Relaxed structures from a DFT study of an adlayer of CH3 on Si/Ti-terminated C54-TiSi2(131) (axes a < b < c)

They can include metastable forms and reference structures, such as a clean host or a free molecule. Learned potentials proposed many of the starting structures, and made any amorphous part.

A slab (C11H33Si48Ti24), relaxed in rev-vdW-DF2 with the first 36 atoms held:
116
Lattice="11.2998 0 0 -0.3276 9.7828 0 0 0 25" pbc="T T F"
Ti 2.534 0.134 6.02
Si -0.004 1.211 6
Si 8.731 2.317 6.04
Ti 6.192 3.394 6.02
Si 3.653 4.472 6
Si 1.088 5.578 6.04
Ti 9.849 6.655 6.02
Si 7.311 7.733 6
Si 4.746 8.839 6.04
Si 6.667 0.95 6.575
Si 4.103 2.057 6.615
Ti 1.564 3.134 6.596
Si 10.325 4.211 6.575
Si 7.76 5.317 6.615
Ti 5.221 6.395 6.596
Si 2.682 7.472 6.575
Si 0.117 8.578 6.615
Ti 8.879 9.656 6.596
Si 4.083 0.167 8.302
Si 1.518 1.274 8.342
Ti 10.279 2.351 8.322
Si 7.74 3.428 8.302
Si 5.175 4.535 8.342
Ti 2.636 5.612 8.322
Si 0.098 6.689 8.302
Si 8.832 7.796 8.342
Ti 6.294 8.873 8.322
Si 8.189 1.013 8.918
Ti 5.651 2.09 8.898
Si 3.112 3.168 8.878
Si 0.547 4.274 8.918
Ti 9.308 5.351 8.898
Si 6.769 6.428 8.878
Si 4.204 7.535 8.918
Ti 1.666 8.612 8.898
Si 10.427 9.69 8.878
Ti 3.058 1.307 10.633
Si 0.516 2.409 10.615
Ti 6.708 4.568 10.585
Si 4.165 5.625 10.557
Ti 10.376 7.839 10.649
Si 7.834 8.913 10.595
Si 5.595 0.244 10.702
Si 9.264 3.502 10.661
Si 1.597 6.773 10.665
Si 7.192 2.162 11.187
Si 10.834 5.411 11.196
Ti 5.747 7.554 11.241
Si 0.639 9.766 11.227
Ti 9.739 1.04 11.309
Si 4.588 3.262 11.29
Si 8.256 6.511 11.26
Si 3.279 8.7 11.26
Ti 2.07 4.327 11.392
Ti 7.15 0.289 12.834
Si 8.165 4.617 12.835
Si 5.68 5.591 12.799
Ti 3.193 6.788 12.782
Si 0.623 7.823 12.842
Si 4.633 1.3 12.859
Si 1.937 2.298 12.868
Si 9.309 8.865 12.889
Ti 10.797 3.64 12.972
Si 8.686 2.208 13.361
Si 3.66 4.312 13.482
Ti 6.201 3.272 13.6
Ti 9.849 6.438 13.641
Si 7.142 7.658 13.561
Ti 2.253 9.702 13.605
Si -0.015 1.026 13.654
Si 1.119 5.58 13.669
H 4.449 7.019 14.314
H 2.779 7.833 14.515
Si 4.894 9.512 14.552
H 7.362 0.433 14.811
C 3.892 7.896 14.753
C 8.22 1.167 14.912
C 10.077 4.482 14.958
H 9.043 0.545 15.271
C 3.539 3.643 15.288
H 10.954 3.9 15.301
H 4.08 2.697 15.401
H 9.175 4.017 15.371
C 7.062 7.126 15.412
H 2.479 3.422 15.483
H 10.201 5.439 15.508
C 11.103 1.459 15.552
C 1.49 5.811 15.577
C 10.025 7.664 15.558
H -0.271 8.1 15.647
H 9.325 8.506 15.649
H 7.882 1.821 15.724
C 6.525 3.768 15.689
H 7.736 6.293 15.651
H 6.048 6.775 15.652
C 2.434 0.071 15.773
H 10.25 2.092 15.79
H 2.557 5.888 15.802
H 3.857 7.675 15.831
H 0.718 1.985 15.852
H 1.013 6.748 15.89
H 1.098 9.416 15.887
H 3.905 4.356 16.037
H 5.939 4.64 16.01
H 7.546 3.93 16.061
H 7.309 7.971 16.07
H 11.032 0.545 16.157
H 2.397 1.088 16.182
H 6.117 2.894 16.233
H 1.079 5.003 16.197
C 5.439 0.276 16.384
H 2.753 9.269 16.436
H 9.857 7.042 16.458
H 6.476 0.513 16.645
H 4.815 1.139 16.652
H 4.798 9.226 17.03

A slab (C12H36Si48Ti24), relaxed in rev-vdW-DF2 with the first 36 atoms held:
120
Lattice="11.2998 0 0 -0.3276 9.7828 0 0 0 25" pbc="T T F"
Ti 2.534 0.134 6.02
Si -0.004 1.211 6
Si 8.731 2.317 6.04
Ti 6.192 3.394 6.02
Si 3.653 4.472 6
Si 1.088 5.578 6.04
Ti 9.849 6.655 6.02
Si 7.311 7.733 6
Si 4.746 8.839 6.04
Si 6.667 0.95 6.575
Si 4.103 2.057 6.615
Ti 1.564 3.134 6.596
Si 10.325 4.211 6.575
Si 7.76 5.317 6.615
Ti 5.221 6.395 6.596
Si 2.682 7.472 6.575
Si 0.117 8.578 6.615
Ti 8.879 9.656 6.596
Si 4.083 0.167 8.302
Si 1.518 1.274 8.342
Ti 10.279 2.351 8.322
Si 7.74 3.428 8.302
Si 5.175 4.535 8.342
Ti 2.636 5.612 8.322
Si 0.098 6.689 8.302
Si 8.832 7.796 8.342
Ti 6.294 8.873 8.322
Si 8.189 1.013 8.918
Ti 5.651 2.09 8.898
Si 3.112 3.168 8.878
Si 0.547 4.274 8.918
Ti 9.308 5.351 8.898
Si 6.769 6.428 8.878
Si 4.204 7.535 8.918
Ti 1.666 8.612 8.898
Si 10.427 9.69 8.878
Ti 6.75 4.52 10.524
Si 5.625 0.186 10.562
Si 0.45 2.427 10.57
Si 4.172 5.651 10.553
Si 7.838 8.915 10.591
Ti 3.044 1.355 10.717
Si 9.291 3.506 10.708
Si 1.567 6.79 10.734
Ti 10.34 7.886 10.745
Si 0.941 0.024 11.182
Si 7.186 2.1 11.165
Ti 2.109 4.332 11.195
Si 10.868 5.425 11.225
Si 8.216 6.478 11.231
Si 3.193 8.647 11.181
Si 4.651 3.281 11.274
Ti 5.714 7.58 11.326
Ti 9.701 1.042 11.491
Si 4.737 1.204 12.744
Si 1.694 2.386 12.72
Si 5.522 5.444 12.675
Ti 7.115 0.216 12.819
Si 8.154 4.461 12.75
Si 0.691 7.947 12.818
Ti 3.147 6.76 12.868
Ti 10.774 3.837 13.154
Si 9.268 8.946 13.198
Si 7.312 7.527 13.281
Ti 2.575 0.113 13.542
Ti 9.684 6.403 13.501
Ti 6.111 3.209 13.57
Si 11.257 1.208 13.73
Si 8.566 2.199 13.733
Si 4.693 8.66 13.714
Si 2.17 4.454 13.899
Si 0.788 6.191 14.338
C 4.216 2.029 14.393
H 4.236 3.149 14.378
H 3.119 1.906 14.571
H 3.363 6.474 14.848
H 7.11 0.191 14.881
C 7.488 6.712 14.994
C 4.179 7.224 15.01
C 9.785 8.474 15.035
H 8.373 6.053 15.125
C 5.851 9.413 15.123
C 9.952 4.764 15.195
H 6.681 5.998 15.153
H 4.689 1.702 15.319
H 10.698 3.931 15.254
H 5.048 6.637 15.313
H 9.872 7.399 15.323
H 10.76 8.886 15.299
H 8.975 4.33 15.431
C 0.105 1.58 15.63
H 5.579 0.32 15.729
C 8.438 1.857 15.658
H 1.051 2.113 15.745
C 6.113 3.866 15.704
H 9.013 8.86 15.717
C 2.332 9.73 15.743
C 2.564 4.102 15.786
H 7.548 7.424 15.827
H 6.178 8.611 15.789
H 8.922 0.916 15.941
H 7.384 1.796 15.936
H 5.359 4.646 15.909
H 3.824 7.801 15.87
H 10.618 2.208 16.039
H 3.116 3.193 16.032
H 7.071 4.231 16.098
H 10.235 5.364 16.071
H 1.652 8.964 16.136
H 3.339 9.492 16.116
H 0.16 0.676 16.247
H 3.14 4.942 16.201
C 0.954 6.62 16.21
H 2.4 0.885 16.253
H 8.864 2.66 16.271
H 5.822 3.015 16.348
H 1.611 4.058 16.326
H 1.98 6.901 16.473
H 0.297 7.445 16.507
H 0.692 5.751 16.826

A slab (C12H36Si48Ti24), relaxed in rev-vdW-DF2 with the first 36 atoms held:
120
Lattice="11.2998 0 0 -0.3276 9.7828 0 0 0 25" pbc="T T F"
Ti 2.534 0.134 6.02
Si -0.004 1.211 6
Si 8.731 2.317 6.04
Ti 6.192 3.394 6.02
Si 3.653 4.472 6
Si 1.088 5.578 6.04
Ti 9.849 6.655 6.02
Si 7.311 7.733 6
Si 4.746 8.839 6.04
Si 6.667 0.95 6.575
Si 4.103 2.057 6.615
Ti 1.564 3.134 6.596
Si 10.325 4.211 6.575
Si 7.76 5.317 6.615
Ti 5.221 6.395 6.596
Si 2.682 7.472 6.575
Si 0.117 8.578 6.615
Ti 8.879 9.656 6.596
Si 4.083 0.167 8.302
Si 1.518 1.274 8.342
Ti 10.279 2.351 8.322
Si 7.74 3.428 8.302
Si 5.175 4.535 8.342
Ti 2.636 5.612 8.322
Si 0.098 6.689 8.302
Si 8.832 7.796 8.342
Ti 6.294 8.873 8.322
Si 8.189 1.013 8.918
Ti 5.651 2.09 8.898
Si 3.112 3.168 8.878
Si 0.547 4.274 8.918
Ti 9.308 5.351 8.898
Si 6.769 6.428 8.878
Si 4.204 7.535 8.918
Ti 1.666 8.612 8.898
Si 10.427 9.69 8.878
Ti 6.735 4.55 10.521
Si 5.612 0.209 10.596
Si 0.492 2.404 10.582
Si 4.172 5.636 10.609
Si 7.815 8.894 10.558
Si 9.277 3.493 10.652
Si 1.599 6.775 10.719
Ti 3.054 1.373 10.766
Ti 10.336 7.878 10.76
Si 7.187 2.164 11.148
Si 10.871 5.428 11.186
Si 8.217 6.505 11.191
Si 3.204 8.652 11.165
Si 4.658 3.297 11.321
Ti 5.705 7.58 11.346
Si 0.642 9.764 11.272
Ti 9.718 1.007 11.351
Ti 2.079 4.326 11.377
Ti 7.199 0.269 12.732
Si 8.165 4.599 12.73
Si 5.641 5.491 12.739
Si 1.656 2.282 12.818
Si 4.748 1.232 12.872
Ti 10.732 3.668 12.875
Ti 3.225 6.801 12.899
Si 0.707 7.745 12.858
Si 9.278 8.916 13.092
Si 8.653 2.276 13.306
Ti 9.713 6.457 13.374
Si 7.22 7.572 13.43
Ti 2.21 9.737 13.523
Ti 6.232 3.22 13.596
Si 11.107 1.269 13.848
Si 4.75 8.804 13.756
Si 2.268 4.641 14.21
C 4.359 2.136 14.558
H 4.439 3.249 14.627
H 7.57 0.288 14.708
H 3.271 1.994 14.659
H 10.176 3.744 14.749
Si 0.502 6.054 14.682
C 7.757 1.399 14.8
H 3.885 6.886 14.795
C 9.719 8.389 14.944
C 10.254 4.835 15.049
H 9.196 5.169 15.111
C 3.528 5.879 15.143
H 6.836 1.856 15.198
H 4.431 5.295 15.349
C 7.104 6.992 15.269
H 9.583 7.338 15.287
H 10.71 8.691 15.285
H 4.806 1.709 15.46
H 7.721 6.11 15.465
H 6.077 6.675 15.473
H 8.951 8.915 15.527
H 8.454 1.459 15.648
H 1.806 2.573 15.668
C 5.031 8.982 15.692
C 1.954 9.569 15.668
C 10.859 1.436 15.778
C 6.512 3.882 15.778
C 2.143 3.595 15.851
H 2.593 8.719 15.95
H 10.387 2.389 16.047
H 7.59 3.975 16.008
H 7.372 7.765 15.998
H 6.055 9.222 15.99
H 4.713 0.005 16.052
H 10.554 4.72 16.105
H 6.045 4.819 16.1
H 3.032 6.117 16.095
H 0.954 9.351 16.055
H 10.254 0.635 16.213
H 2.656 0.66 16.231
H 4.73 8.081 16.245
H 0.527 1.395 16.283
H 3.108 3.558 16.375
H 6.126 3.109 16.471
H 1.415 4.056 16.531
C 0.659 6.663 16.497
H 1.393 7.456 16.651
H 10.989 7.029 16.867
H 0.947 5.813 17.134

A slab (C12H36Si48Ti24), relaxed in rev-vdW-DF2 with the first 36 atoms held:
120
Lattice="11.2998 0 0 -0.3276 9.7828 0 0 0 25" pbc="T T F"
Ti 2.534 0.134 6.02
Si -0.004 1.211 6
Si 8.731 2.317 6.04
Ti 6.192 3.394 6.02
Si 3.653 4.472 6
Si 1.088 5.578 6.04
Ti 9.849 6.655 6.02
Si 7.311 7.733 6
Si 4.746 8.839 6.04
Si 6.667 0.95 6.575
Si 4.103 2.057 6.615
Ti 1.564 3.134 6.596
Si 10.325 4.211 6.575
Si 7.76 5.317 6.615
Ti 5.221 6.395 6.596
Si 2.682 7.472 6.575
Si 0.117 8.578 6.615
Ti 8.879 9.656 6.596
Si 4.083 0.167 8.302
Si 1.518 1.274 8.342
Ti 10.279 2.351 8.322
Si 7.74 3.428 8.302
Si 5.175 4.535 8.342
Ti 2.636 5.612 8.322
Si 0.098 6.689 8.302
Si 8.832 7.796 8.342
Ti 6.294 8.873 8.322
Si 8.189 1.013 8.918
Ti 5.651 2.09 8.898
Si 3.112 3.168 8.878
Si 0.547 4.274 8.918
Ti 9.308 5.351 8.898
Si 6.769 6.428 8.878
Si 4.204 7.535 8.918
Ti 1.666 8.612 8.898
Si 10.427 9.69 8.878
Ti 6.735 4.55 10.521
Si 5.612 0.21 10.596
Si 0.491 2.405 10.582
Si 4.172 5.637 10.609
Si 7.815 8.895 10.558
Si 9.277 3.494 10.652
Si 1.599 6.776 10.72
Ti 3.054 1.373 10.766
Ti 10.337 7.879 10.759
Si 7.187 2.164 11.148
Si 10.87 5.429 11.185
Si 8.217 6.507 11.189
Si 3.204 8.653 11.165
Si 4.658 3.298 11.321
Ti 5.705 7.581 11.347
Si 0.641 9.766 11.272
Ti 9.717 1.009 11.351
Ti 2.079 4.326 11.377
Ti 7.199 0.27 12.732
Si 8.166 4.602 12.729
Si 5.642 5.492 12.74
Si 1.656 2.283 12.818
Si 4.747 1.235 12.874
Ti 10.731 3.67 12.873
Ti 3.224 6.801 12.899
Si 0.707 7.749 12.857
Si 9.279 8.92 13.092
Si 8.653 2.277 13.306
Ti 9.715 6.46 13.371
Si 7.222 7.571 13.431
Ti 2.209 9.74 13.523
Ti 6.234 3.222 13.596
Si 11.105 1.274 13.849
Si 4.747 8.805 13.755
Si 2.268 4.642 14.211
C 4.357 2.143 14.559
H 4.441 3.255 14.627
H 7.575 0.291 14.709
H 3.268 2.004 14.655
H 10.182 3.753 14.749
Si 0.508 6.064 14.679
C 7.755 1.402 14.8
H 3.9 6.873 14.793
C 9.719 8.394 14.944
C 10.258 4.846 15.045
H 9.199 5.18 15.104
C 3.536 5.869 15.144
H 6.831 1.855 15.194
H 4.436 5.281 15.349
C 7.104 6.996 15.272
H 9.585 7.342 15.286
H 10.709 8.698 15.286
H 4.8 1.716 15.463
H 7.721 6.114 15.47
H 6.077 6.681 15.476
H 8.949 8.917 15.526
H 8.448 1.469 15.65
H 1.79 2.573 15.661
C 5.029 8.987 15.691
C 1.951 9.572 15.667
C 10.855 1.438 15.78
C 2.129 3.593 15.849
C 6.516 3.884 15.777
H 2.596 8.725 15.941
H 4.714 0.012 16.048
H 7.595 3.975 16.005
H 7.372 7.77 15.999
H 6.054 9.225 15.988
H 10.41 2.404 16.05
H 10.554 4.735 16.103
H 6.053 4.823 16.099
H 3.042 6.111 16.095
H 0.954 9.346 16.058
H 2.651 0.663 16.23
H 10.224 0.654 16.208
H 4.726 8.087 16.246
H 0.519 1.368 16.291
H 3.092 3.552 16.377
H 6.129 3.113 16.471
H 1.4 4.053 16.527
C 0.668 6.67 16.495
H 1.415 7.45 16.653
H 11.003 7.051 16.862
H 0.94 5.814 17.131

A slab (C12H36Si48Ti24), relaxed in rev-vdW-DF2 with the first 36 atoms held:
120
Lattice="11.2998 0 0 -0.3276 9.7828 0 0 0 25" pbc="T T F"
Ti 2.534 0.134 6.02
Si -0.004 1.211 6
Si 8.731 2.317 6.04
Ti 6.192 3.394 6.02
Si 3.653 4.472 6
Si 1.088 5.578 6.04
Ti 9.849 6.655 6.02
Si 7.311 7.733 6
Si 4.746 8.839 6.04
Si 6.667 0.95 6.575
Si 4.103 2.057 6.615
Ti 1.564 3.134 6.596
Si 10.325 4.211 6.575
Si 7.76 5.317 6.615
Ti 5.221 6.395 6.596
Si 2.682 7.472 6.575
Si 0.117 8.578 6.615
Ti 8.879 9.656 6.596
Si 4.083 0.167 8.302
Si 1.518 1.274 8.342
Ti 10.279 2.351 8.322
Si 7.74 3.428 8.302
Si 5.175 4.535 8.342
Ti 2.636 5.612 8.322
Si 0.098 6.689 8.302
Si 8.832 7.796 8.342
Ti 6.294 8.873 8.322
Si 8.189 1.013 8.918
Ti 5.651 2.09 8.898
Si 3.112 3.168 8.878
Si 0.547 4.274 8.918
Ti 9.308 5.351 8.898
Si 6.769 6.428 8.878
Si 4.204 7.535 8.918
Ti 1.666 8.612 8.898
Si 10.427 9.69 8.878
Ti 6.739 4.542 10.504
Si 5.61 0.199 10.592
Si 0.478 2.429 10.584
Si 4.176 5.628 10.587
Si 7.807 8.89 10.55
Si 9.286 3.498 10.678
Si 1.585 6.775 10.71
Ti 10.338 7.875 10.736
Ti 3.05 1.376 10.774
Si 0.947 0.036 11.227
Si 7.193 2.163 11.157
Si 10.874 5.415 11.188
Si 8.203 6.503 11.199
Si 3.195 8.655 11.166
Ti 9.718 1 11.346
Si 4.661 3.298 11.341
Ti 2.094 4.338 11.324
Ti 5.695 7.564 11.337
Ti 7.194 0.268 12.731
Si 8.125 4.573 12.722
Si 5.619 5.45 12.713
Si 1.699 2.375 12.819
Si 0.725 7.892 12.77
Si 4.764 1.211 12.857
Ti 3.177 6.775 12.903
Si 9.262 8.881 13.05
Ti 10.722 3.834 13.11
Si 8.663 2.271 13.315
Ti 9.718 6.4 13.413
Si 7.204 7.598 13.39
Ti 2.54 0.056 13.529
Ti 6.228 3.195 13.612
Si 11.126 1.241 13.73
Si 4.736 8.758 13.744
Si 2.385 4.558 14.124
Si 0.765 6.19 14.339
C 4.331 2.011 14.571
H 7.552 0.282 14.705
H 3.247 1.86 14.737
H 4.408 3.119 14.675
H 4.021 6.743 14.75
C 7.744 1.393 14.798
C 9.755 8.4 14.895
C 9.901 4.701 15.122
C 3.679 5.727 15.083
H 6.827 1.855 15.204
C 7.239 6.884 15.173
H 9.717 7.341 15.241
H 10.738 8.761 15.193
H 8.995 4.122 15.341
H 4.596 5.158 15.255
H 7.912 6.023 15.285
H 4.828 1.563 15.436
H 10.78 4.073 15.378
H 6.241 6.483 15.373
H 8.977 8.872 15.511
H 8.436 1.443 15.65
H 1.738 2.568 15.631
C 10.832 1.439 15.653
C 5.061 8.851 15.681
C 1.92 9.59 15.675
C 2.108 3.581 15.789
C 6.418 3.807 15.847
H 10.351 2.386 15.914
H 9.949 5.48 15.897
H 7.48 7.62 15.948
H 2.579 8.728 15.864
H 3.183 5.914 16.044
H 6.091 9.097 15.959
H 10.216 0.637 16.065
H 0.94 9.306 16.073
H 4.412 9.623 16.105
H 0.489 1.386 16.178
H 7.47 3.761 16.176
H 6.064 4.79 16.178
C 0.789 6.624 16.224
H 4.798 7.915 16.193
H 2.62 0.63 16.309
H 3.057 3.524 16.341
H 1.387 4.101 16.429
H 5.884 3.076 16.485
H 1.731 7.088 16.531
H -0.01 7.314 16.518
H 0.655 5.711 16.817

A slab (C13H39Si48Ti24), relaxed in rev-vdW-DF2 with the first 36 atoms held:
124
Lattice="11.2998 0 0 -0.3276 9.7828 0 0 0 25" pbc="T T F"
Ti 2.534 0.134 6.02
Si -0.004 1.211 6
Si 8.731 2.317 6.04
Ti 6.192 3.394 6.02
Si 3.653 4.472 6
Si 1.088 5.578 6.04
Ti 9.849 6.655 6.02
Si 7.311 7.733 6
Si 4.746 8.839 6.04
Si 6.667 0.95 6.575
Si 4.103 2.057 6.615
Ti 1.564 3.134 6.596
Si 10.325 4.211 6.575
Si 7.76 5.317 6.615
Ti 5.221 6.395 6.596
Si 2.682 7.472 6.575
Si 0.117 8.578 6.615
Ti 8.879 9.656 6.596
Si 4.083 0.167 8.302
Si 1.518 1.274 8.342
Ti 10.279 2.351 8.322
Si 7.74 3.428 8.302
Si 5.175 4.535 8.342
Ti 2.636 5.612 8.322
Si 0.098 6.689 8.302
Si 8.832 7.796 8.342
Ti 6.294 8.873 8.322
Si 8.189 1.013 8.918
Ti 5.651 2.09 8.898
Si 3.112 3.168 8.878
Si 0.547 4.274 8.918
Ti 9.308 5.351 8.898
Si 6.769 6.428 8.878
Si 4.204 7.535 8.918
Ti 1.666 8.612 8.898
Si 10.427 9.69 8.878
Ti 3.056 1.27 10.518
Si 5.591 0.232 10.63
Si 0.488 2.357 10.56
Si 4.181 5.644 10.619
Si 1.654 6.743 10.598
Si 9.242 3.497 10.674
Ti 6.702 4.571 10.679
Ti 10.384 7.827 10.684
Si 7.875 8.912 10.673
Si 10.834 5.389 11.142
Si 7.18 2.148 11.158
Ti 2.038 4.321 11.242
Si 3.201 8.684 11.209
Si 4.52 3.317 11.289
Si 8.276 6.487 11.288
Si 0.643 9.748 11.294
Ti 5.739 7.595 11.456
Ti 9.705 1.068 11.553
Si 2.067 2.261 12.645
Si 4.53 1.282 12.676
Ti 7.098 0.324 12.838
Ti 10.854 3.55 12.828
Ti 3.228 6.795 12.79
Si 0.739 7.7 12.866
Si 8.265 4.608 12.972
Si 5.657 5.611 12.996
Ti 6.119 3.214 13.437
Si 0.125 1.187 13.549
Si 7.35 7.52 13.544
Si 1.214 5.394 13.639
Ti 9.927 6.476 13.61
Si 4.696 8.905 13.578
Ti 2.153 9.725 13.628
Si 8.577 2.287 13.706
Si 9.084 9.166 13.735
H 3.049 3.437 14.512
H 4.464 2.459 14.661
C 0.401 8.143 14.728
H 3.059 6.977 14.758
C 3.511 8.005 14.823
H 6.97 0.601 14.865
H 10.877 3.434 14.892
C 0.217 2.511 14.975
H 0.314 9.199 15.027
C 6.004 0.068 15.053
H 1.253 2.837 15.056
C 3.944 3.33 15.132
H 10.749 7.711 15.098
H 2.723 8.692 15.234
H 5.302 0.831 15.409
H 6.835 3.105 15.449
Si 4.98 4.867 15.354
C 6.854 7.152 15.361
H 1.14 7.669 15.372
H 5.773 7.242 15.476
C 8.78 2.247 15.643
C 1.488 5.245 15.582
H 7.139 6.125 15.577
H 4.149 7.947 15.714
C 9.162 9.201 15.712
H 2.392 4.701 15.846
C 9.784 5.853 15.758
C 2.54 0.609 15.887
H 9.923 4.769 15.854
H 5.905 9.187 15.892
H 9.621 1.657 15.974
H -0.057 2.126 15.963
H 8.916 3.265 16.019
H 2.112 1.591 16.095
H 7.905 1.813 16.142
H 3.688 2.946 16.132
C 6.417 3.898 16.096
H 0.65 4.726 16.053
H 1.557 6.219 16.081
H 7.325 7.789 16.116
H 9.259 8.178 16.086
H 8.249 9.623 16.144
H 10.018 9.759 16.11
H 8.8 6.069 16.19
H 3.577 0.633 16.264
H 10.518 6.307 16.444
H 7.284 4.464 16.451
H 1.675 9.685 16.551
H 5.987 3.339 16.946
H 3.577 6.434 16.921
C 4.423 5.746 16.959
H 5.285 6.251 17.417
H 4.134 4.907 17.614

A slab (C13H39Si48Ti24), relaxed in rev-vdW-DF2 with the first 36 atoms held:
124
Lattice="11.2998 0 0 -0.3276 9.7828 0 0 0 25" pbc="T T F"
Ti 2.534 0.134 6.02
Si -0.004 1.211 6
Si 8.731 2.317 6.04
Ti 6.192 3.394 6.02
Si 3.653 4.472 6
Si 1.088 5.578 6.04
Ti 9.849 6.655 6.02
Si 7.311 7.733 6
Si 4.746 8.839 6.04
Si 6.667 0.95 6.575
Si 4.103 2.057 6.615
Ti 1.564 3.134 6.596
Si 10.325 4.211 6.575
Si 7.76 5.317 6.615
Ti 5.221 6.395 6.596
Si 2.682 7.472 6.575
Si 0.117 8.578 6.615
Ti 8.879 9.656 6.596
Si 4.083 0.167 8.302
Si 1.518 1.274 8.342
Ti 10.279 2.351 8.322
Si 7.74 3.428 8.302
Si 5.175 4.535 8.342
Ti 2.636 5.612 8.322
Si 0.098 6.689 8.302
Si 8.832 7.796 8.342
Ti 6.294 8.873 8.322
Si 8.189 1.013 8.918
Ti 5.651 2.09 8.898
Si 3.112 3.168 8.878
Si 0.547 4.274 8.918
Ti 9.308 5.351 8.898
Si 6.769 6.428 8.878
Si 4.204 7.535 8.918
Ti 1.666 8.612 8.898
Si 10.427 9.69 8.878
Si 5.621 0.22 10.632
Si 0.5 2.403 10.586
Ti 6.698 4.56 10.565
Si 4.18 5.624 10.559
Si 7.815 8.918 10.563
Ti 3.057 1.36 10.708
Si 9.271 3.489 10.652
Si 1.591 6.763 10.666
Ti 10.332 7.857 10.752
Si 7.191 2.155 11.166
Si 10.899 5.367 11.158
Si 8.215 6.51 11.173
Ti 5.733 7.563 11.214
Si 3.281 8.732 11.216
Si 4.628 3.256 11.334
Ti 2.101 4.319 11.301
Si 0.644 9.778 11.265
Ti 9.736 1.002 11.355
Si 8.139 4.632 12.724
Ti 7.167 0.252 12.794
Si 1.814 2.365 12.793
Si 5.66 5.587 12.779
Ti 3.123 6.845 12.768
Si 0.703 7.803 12.754
Si 4.731 1.198 12.953
Ti 10.776 3.8 13.133
Si 9.212 8.839 13.07
Si 8.666 2.306 13.26
Ti 9.86 6.401 13.365
Si 7.056 7.6 13.548
Ti 6.219 3.214 13.605
Ti 2.198 9.768 13.568
Si 11.2 1.129 13.695
Si 3.642 4.604 13.671
Si 1.086 5.798 14.258
H 4.229 6.858 14.394
H 2.73 7.934 14.442
Si 5.124 9.184 14.519
H 7.705 0.328 14.691
C 4.43 2.084 14.675
H 3.39 2.419 14.737
C 7.806 1.457 14.756
H 0.37 3.216 14.813
C 3.82 7.849 14.76
C 9.779 8.317 14.901
H 9.725 3.812 15.025
C 9.65 4.924 15.017
H 5.036 2.964 15.063
H 6.86 1.857 15.16
C 1 4.062 15.152
H 8.571 5.028 15.164
H 9.708 7.25 15.227
H 10.774 8.654 15.185
H 1.97 3.572 15.255
C 7.035 7.154 15.439
H 4.56 1.394 15.509
C 10.844 1.417 15.617
H 8.483 1.552 15.613
C 3.803 4.811 15.613
H 9.036 8.799 15.551
H 7.73 6.354 15.695
C 2.285 0.192 15.776
H 10.148 2.237 15.825
H 4.785 5.253 15.794
H 6.038 6.816 15.753
H 3.685 7.678 15.837
H 1.178 7.809 15.85
C 6.686 3.812 15.881
H 10.156 5.251 15.936
H 3.051 5.502 15.988
C 0.989 6.741 15.96
H 10.464 0.524 16.122
H 2.353 1.258 16.052
H 0.484 1.68 16.108
H 7.735 3.58 16.105
H 6.529 4.858 16.146
H 7.301 8.02 16.052
H 3.743 3.897 16.218
H 0.617 4.267 16.162
H 1.01 9.625 16.205
H 2.741 9.459 16.347
H 0.007 6.626 16.439
C 5.403 9.544 16.42
H 6.093 3.223 16.608
H 6.657 0.297 16.663
H 1.72 6.347 16.682
H 4.903 0.319 16.882
H 5.432 8.575 16.938
